Relaxed surfaces of Ti4Co7Ge (P-3m1)

Miller indices refer to the conventional cell with roughly a = 4.8 Å, c = 7.7 Å. A slab's termination, or an adsorbate's site, needn't be the most stable one. Unless it was free, the lattice is the bulk crystal's, which may come from another functional.

A (0001) slab (14 Co, 2 Ge and 8 Ti atoms, net moment 1 μB), relaxed in r2SCAN with the first 9 atoms held:
24
Lattice="4.739 0 0 -2.3695 4.1041 0 0 0 29.7443" pbc="T T F"
Co 0 1.408 13.189
Co -1.15 3.4 13.189
Co 1.15 3.4 13.189
Ti 2.369 1.368 14.572
Ge 0 0 15.172
Ti 0 2.736 15.772
Co 1.219 0.704 17.156
Co 3.52 0.704 17.156
Co 2.369 2.696 17.156
Ge 0 0 7.352
Ti 0 2.736 8.033
Co 1.224 0.707 9.334
Co 3.515 0.707 9.334
Co 2.369 2.69 9.334
Ti 0 2.736 10.791
Co 0 0 11.25
Ti 2.369 1.368 11.735
Ti 0 2.736 18.611
Co 0 0 19.078
Ti 2.369 1.368 19.561
Co 0 1.385 21.039
Co -1.17 3.412 21.039
Co 1.17 3.412 21.039
Ti 2.369 1.368 22.166

A (0001) slab (28 Co, 4 Ge and 16 Ti atoms), relaxed in r2SCAN:
48
Lattice="4.739 0 0 0 8.2081 0 0 0 30.3443" pbc="T T F"
Ge 0 8.19 7.312
Ti 2.369 7.022 8.088
Ti 0 2.601 8.153
Co 1.213 0.71 9.325
Co 3.526 0.71 9.325
Co 2.369 2.735 9.324
Co 1.184 4.784 9.293
Co 3.555 4.784 9.293
Co 0 6.761 9.299
Ti 0 2.747 10.803
Ti 2.369 6.846 10.783
Co 0 -0.001 11.242
Co 2.369 4.116 11.273
Ti 2.369 1.348 11.732
Ti 0 5.507 11.745
Co 0 1.404 13.18
Co 1.15 3.4 13.184
Co 3.589 3.4 13.184
Co 2.369 5.517 13.187
Co 1.216 7.511 13.185
Co 3.523 7.511 13.185
Ti 2.369 1.37 14.596
Ti 0 5.468 14.604
Ge 2.369 4.106 15.169
Ge 0 8.207 15.176
Ti 0 2.734 15.749
Ti 2.369 6.844 15.74
Co 1.219 0.704 17.16
Co 3.52 0.704 17.16
Co 2.369 2.7 17.165
Co 1.154 4.802 17.16
Co 3.585 4.802 17.16
Co 0 6.795 17.158
Ti 0 2.757 18.612
Ti 2.369 6.806 18.6
Co 2.369 4.105 19.103
Co 0 8.196 19.072
Ti 2.369 1.358 19.541
Ti 0 5.467 19.562
Co 0 1.369 21.02
Co 1.157 3.394 21.019
Co 3.582 3.394 21.019
Co 2.369 5.551 21.045
Co 1.186 7.528 21.052
Co 3.553 7.528 21.052
Ti 2.369 1.503 22.192
Ti 0 5.29 22.256
Ge 2.369 4.122 23.032

A (01-12) slab (56 Co, 8 Ge and 32 Ti atoms), relaxed in r2SCAN:
96
Lattice="4.739 0 0 0 22.6768 0 0 0 25.7323" pbc="T T F"
Ti 0 4.836 7.624
Ti 0 16.174 7.624
Co 1.177 7.371 8.004
Co 3.562 7.371 8.004
Co 1.177 18.709 8.004
Co 3.562 18.709 8.004
Ge 0 0.005 8.321
Ti 2.369 9.907 8.293
Ge 0 11.344 8.321
Ti 2.369 21.245 8.293
Co 0 2.291 8.378
Co 0 13.63 8.378
Co 2.369 5.519 8.564
Co 2.369 16.857 8.564
Co 0 9.034 9.032
Co 0 20.372 9.032
Ti 2.369 1.463 9.141
Ti 2.369 12.801 9.141
Co 1.167 3.816 9.578
Co 3.572 3.816 9.578
Co 1.167 15.155 9.578
Co 3.572 15.155 9.578
Ti 0 6.328 9.959
Ti 0 17.666 9.959
Ti 2.369 7.945 10.213
Ti 2.369 19.283 10.213
Co 1.21 10.52 10.479
Co 3.529 10.52 10.479
Co 1.21 21.858 10.479
Co 3.529 21.858 10.479
Ti 0 1.557 10.908
Ti 0 12.895 10.908
Co 2.369 5.35 11.025
Co 2.369 16.688 11.025
Co 0 8.688 11.428
Co 0 20.026 11.428
Ge 2.369 2.938 11.472
Ge 2.369 14.276 11.472
Co 2.369 0.545 11.917
Co 2.369 11.883 11.917
Ti 0 4.334 12.013
Ti 0 15.672 12.013
Co 1.215 6.832 12.354
Co 3.524 6.832 12.354
Co 1.215 18.17 12.354
Co 3.524 18.17 12.354
Ti 2.369 9.344 12.746
Ti 2.369 20.682 12.746
Ti 0 10.908 12.986
Ti 0 22.246 12.986
Co 1.154 2.081 13.378
Co 3.585 2.081 13.378
Co 1.154 13.42 13.378
Co 3.585 13.42 13.378
Ti 2.369 4.579 13.72
Ti 2.369 15.918 13.72
Co 0 8.368 13.815
Co 0 19.706 13.815
Co 2.369 0.225 14.305
Ge 0 5.976 14.261
Co 2.369 11.564 14.305
Ge 0 17.314 14.261
Co 0 3.563 14.707
Co 0 14.902 14.707
Ti 2.369 7.357 14.824
Ti 2.369 18.695 14.824
Co 1.16 9.732 15.253
Co 3.579 9.732 15.253
Co 1.16 21.07 15.253
Co 3.579 21.07 15.253
Ti 0 0.968 15.52
Ti 0 12.306 15.52
Ti 2.369 2.585 15.773
Ti 2.369 13.924 15.773
Co 1.203 5.097 16.154
Co 3.536 5.097 16.154
Co 1.203 16.435 16.154
Co 3.536 16.435 16.154
Ti 0 7.45 16.591
Ti 0 18.789 16.591
Co 2.369 11.218 16.7
Co 2.369 22.556 16.7
Co 0 3.394 17.168
Co 0 14.733 17.168
Co 2.369 6.622 17.354
Ge 2.369 8.908 17.411
Ti 0 10.345 17.439
Co 2.369 17.96 17.354
Ge 2.369 20.246 17.411
Ti 0 21.683 17.439
Co 1.193 1.542 17.728
Co 3.546 1.542 17.728
Co 1.193 12.881 17.728
Co 3.546 12.881 17.728
Ti 2.369 4.077 18.108
Ti 2.369 15.416 18.108

A (01-11) slab (42 Co, 6 Ge and 24 Ti atoms, net moment 2.7 μB), relaxed in r2SCAN:
72
Lattice="4.739 0 0 0 17.6669 0 0 0 25.6027" pbc="T T F"
Ge 0 6.861 7.317
Co 0 9.111 7.832
Co 2.369 17.521 7.975
Ti 2.369 3.139 8.064
Ti 0 12.159 8.066
Ti 2.369 7.989 8.304
Ti 0 16.825 8.514
Co 1.201 5.463 8.807
Co 3.538 5.463 8.807
Co 1.224 14.511 8.822
Co 3.515 14.511 8.822
Co 0 3.485 9.231
Co 2.369 12.469 9.229
Co 1.217 1.383 9.394
Co 3.522 1.383 9.394
Co 1.175 10.36 9.368
Co 3.564 10.36 9.368
Ti 0 7.748 9.974
Ti 2.369 16.543 10.15
Ti 2.369 3.704 10.63
Co 2.369 6.374 10.62
Ti 0 12.61 10.648
Co 0 15.253 10.657
Ge 2.369 8.831 10.899
Ge 0 0.025 11.051
Co 0 2.397 11.333
Co 2.369 11.241 11.31
Ti 0 5.167 11.382
Ti 2.369 13.984 11.406
Ti 0 9.996 11.895
Ti 2.369 1.204 12.024
Co 1.149 7.406 12.488
Co 3.59 7.406 12.488
Co 1.209 16.233 12.554
Co 3.53 16.233 12.554
Co 2.369 5.37 12.801
Co 0 14.204 12.801
Co 1.209 12.174 13.048
Co 3.53 12.174 13.048
Co 1.149 3.334 13.114
Co 3.59 3.334 13.114
Ti 2.369 9.536 13.579
Ti 0 0.744 13.708
Ti 0 5.573 14.221
Ti 2.369 14.423 14.197
Co 0 8.343 14.27
Co 2.369 17.166 14.293
Ge 0 10.716 14.552
Ge 2.369 1.91 14.704
Co 0 13.155 14.946
Co 2.369 4.366 14.982
Ti 2.369 7.036 14.972
Ti 0 15.797 14.955
Ti 2.369 11.864 15.453
Ti 0 2.992 15.629
Co 1.175 0.38 16.234
Co 3.564 0.38 16.234
Co 1.217 9.357 16.209
Co 3.522 9.357 16.209
Co 0 7.255 16.371
Co 2.369 15.938 16.374
Co 1.201 5.278 16.796
Co 3.538 5.278 16.796
Co 1.224 13.896 16.781
Co 3.515 13.896 16.781
Ti 0 11.582 17.089
Ti 2.369 2.751 17.298
Ti 2.369 7.601 17.538
Ti 0 16.248 17.537
Co 2.369 10.886 17.628
Co 0 1.63 17.77
Ge 0 3.88 18.286

A (10-11) slab (42 Co, 6 Ge and 24 Ti atoms), relaxed in r2SCAN:
72
Lattice="4.739 0 0 0 17.6669 0 0 0 25.6027" pbc="T T F"
Co 0 11.744 7.559
Ti 0 8.641 7.906
Co 0 13.931 7.866
Ti 2.369 0.094 7.985
Co 2.369 4.251 8.063
Ti 2.369 13.138 8.426
Ti 0 4.236 8.576
Co 1.222 6.512 8.823
Co 3.517 6.512 8.823
Co 1.189 15.682 8.875
Co 3.55 15.682 8.875
Ge 2.369 8.69 9.069
Ge 0 0.109 9.155
Co 1.172 10.822 9.274
Co 3.567 10.822 9.274
Co 1.243 2.189 9.404
Co 3.496 2.189 9.404
Ti 0 13.227 10.032
Ti 2.369 4.455 10.331
Ti 0 8.652 10.557
Co 2.369 14.666 10.583
Co 0 5.821 10.661
Ti 2.369 17.587 10.654
Co 2.369 12.275 10.863
Co 0 3.448 11.088
Co 2.369 9.92 11.226
Co 0 1.135 11.349
Ti 0 15.9 11.339
Ti 2.369 7.087 11.377
Ti 0 11.161 11.942
Ti 2.369 2.338 12.147
Co 1.154 13.666 12.453
Co 3.585 13.666 12.453
Co 1.202 4.86 12.606
Co 3.537 4.86 12.606
Ge 0 6.926 12.801
Ge 2.369 15.759 12.801
Co 1.202 8.992 12.995
Co 3.537 8.992 12.995
Co 1.154 0.186 13.148
Co 3.585 0.186 13.148
Ti 2.369 11.514 13.454
Ti 0 2.691 13.66
Ti 2.369 6.765 14.224
Co 0 12.717 14.253
Ti 0 15.618 14.262
Co 2.369 3.933 14.376
Co 0 10.404 14.514
Co 2.369 1.577 14.738
Co 0 8.031 14.94
Ti 2.369 13.932 14.948
Ti 0 5.2 15.045
Co 2.369 16.853 15.018
Ti 2.369 9.398 15.27
Ti 0 0.626 15.569
Co 1.243 11.663 16.197
Co 3.496 11.663 16.197
Co 1.172 3.03 16.328
Co 3.567 3.03 16.328
Ge 0 13.744 16.446
Ge 2.369 5.163 16.533
Co 1.188 15.837 16.726
Co 3.55 15.837 16.726
Co 1.223 7.34 16.778
Co 3.516 7.34 16.778
Ti 0 9.615 17.025
Ti 2.369 0.714 17.176
Co 2.369 9.602 17.538
Ti 2.369 13.758 17.616
Ti 0 5.211 17.695
Co 0 17.589 17.735
Co 0 2.109 18.042
